Relaxed surfaces of Bi2TiO5 (P21)

Miller indices refer to the conventional cell with roughly a = 5.6 Å, b = 5.6 Å, c = 21.3 Å, beta = 97.5°. A slab's termination, or an adsorbate's site, needn't be the most stable one. Unless it was free, the lattice is the bulk crystal's, which may come from another functional.

A (001) slab (24 Bi, 60 O and 12 Ti atoms), relaxed in r2SCAN with the first 58 atoms held:
96
Lattice="5.5029 0 0 0 10.9893 0 0 0 36.639" pbc="T T F"
O 5.109 0.512 12.11
O 5.109 6.006 12.11
O 3.714 3.822 12.903
O 3.714 9.317 12.903
O 1.822 1.759 13.304
O 1.822 7.254 13.304
Bi 1.573 4.057 13.577
Bi 1.573 9.552 13.577
Bi 4.113 1.671 13.814
Bi 4.113 7.166 13.814
O 0.091 2.987 15.115
O 0.091 8.481 15.115
O 0.09 0.22 15.278
O 0.09 5.715 15.278
O 2.913 0.249 15.47
O 2.837 3.017 15.46
O 2.913 5.743 15.47
O 2.837 8.511 15.46
Ti 1.445 1.481 15.678
Ti 1.445 6.976 15.678
Ti 4.257 4.33 15.779
Ti 4.257 9.824 15.779
O 1.225 1.67 17.431
O 1.225 7.164 17.431
O 4.498 4.294 17.502
O 4.498 9.789 17.502
Bi 1.407 3.829 18.433
Bi 1.407 9.324 18.433
Bi 4.395 1.173 18.496
Bi 4.395 6.667 18.496
O 0.084 2.688 19.729
O 2.847 2.683 19.699
O 0.196 5.43 19.749
O 2.959 5.435 19.72
O 0.084 8.182 19.729
O 2.847 8.177 19.699
O 0.196 10.925 19.749
O 2.959 10.93 19.72
Bi 1.636 1.082 21.016
Bi 4.151 3.92 20.953
Bi 1.636 6.577 21.016
Bi 4.151 9.415 20.953
O 4.048 1.547 21.947
O 4.048 7.041 21.947
O 1.818 4.417 22.017
O 1.818 9.912 22.017
Ti 4.289 1.582 23.67
Ti 4.289 7.077 23.67
Ti 1.598 4.229 23.77
Ti 1.598 9.723 23.77
O 0.206 0.269 23.988
O 0.13 2.996 23.978
O 0.206 5.764 23.988
O 0.13 8.491 23.978
O 2.953 2.967 24.17
O 2.953 8.462 24.17
O 2.952 0.239 24.333
O 2.952 5.734 24.333
O 2.774 10.6 7.521
O 0.571 7.745 7.892
Bi 4.307 6.998 8.499
Bi 4.059 1.004 8.607
O 0.782 2.193 8.939
Bi 1.738 9.426 8.865
Bi 1.58 4.076 9.227
O 5.148 5.324 9.52
O 0.031 10.633 9.462
O 3.427 2.987 10.136
O 4.118 8.231 10.223
O 3.133 10.88 10.299
O 2.676 5.375 10.923
Bi 1.285 1.383 11.057
Ti 4.229 4.379 11.151
Bi 1.176 6.995 11.18
Ti 4.475 9.842 11.202
O 0.617 3.548 11.315
O 0.753 9.193 11.606
Bi 4.469 4.237 25.581
Bi 1.419 1.277 25.66
Bi 1.626 6.865 25.864
O 4.653 1.89 25.972
O 4.659 7.126 26.028
Bi 4.231 9.59 26.025
O 1.185 4.343 26.199
O 1.032 10.214 26.247
O 2.665 8.403 27.306
O 3.25 0.18 27.573
O 2.851 5.88 27.684
Ti 4.348 1.616 27.753
Ti 4.346 7.106 27.813
O 3.611 3.216 28.142
O 5.078 8.837 28.101
O 0.514 1.184 28.277
Bi 1.629 4.319 28.301
Bi 1.474 9.946 28.349
O 0.126 6.039 28.39

A (001) slab (12 Bi, 30 O and 6 Ti atoms), relaxed in r2SCAN with the first 29 atoms held:
48
Lattice="5.5029 0 0 0 5.4947 0 0 0 35.8456" pbc="T T F"
O 5.399 5.243 11.52
O 3.898 2.829 12.11
O 2.839 5.327 12.557
Bi 1.209 1.481 13.142
Ti 4.347 4.368 13.11
O 0.628 3.562 13.581
O 5.109 0.512 14.06
O 3.714 3.822 14.854
O 1.822 1.759 15.255
Bi 1.573 4.057 15.527
Bi 4.113 1.671 15.765
O 0.091 2.987 17.065
O 0.09 0.22 17.228
O 2.913 0.249 17.421
O 2.837 3.017 17.411
Ti 1.445 1.481 17.629
Ti 4.257 4.33 17.729
O 1.225 1.67 19.382
O 4.498 4.294 19.452
Bi 4.395 1.173 20.446
Bi 1.407 3.829 20.383
O 2.847 2.683 21.65
O 0.084 2.688 21.679
O 0.196 5.43 21.7
O 2.959 5.435 21.67
Bi 4.151 3.92 22.903
Bi 1.636 1.082 22.966
O 4.048 1.547 23.897
O 1.818 4.417 23.968
O 0.765 2.477 6.866
Bi 4.961 3.875 7.617
O 3.26 2.307 8.326
O 0.994 5.423 8.299
Ti 1.525 1.706 8.383
O 0.256 2.952 9.362
O 1.964 1.223 10.329
Bi 4.167 1.547 10.481
Bi 1.678 4.606 10.7
Ti 4.309 1.588 25.63
O 0.579 0.676 25.674
Ti 1.647 4.234 25.716
O 5.399 3.295 25.972
O 2.754 2.773 26.099
O 3.238 5.47 26.127
Bi 1.345 1.316 27.578
Bi 4.461 4.458 27.65
O 1.195 4.663 27.776
O 4.721 1.174 27.884
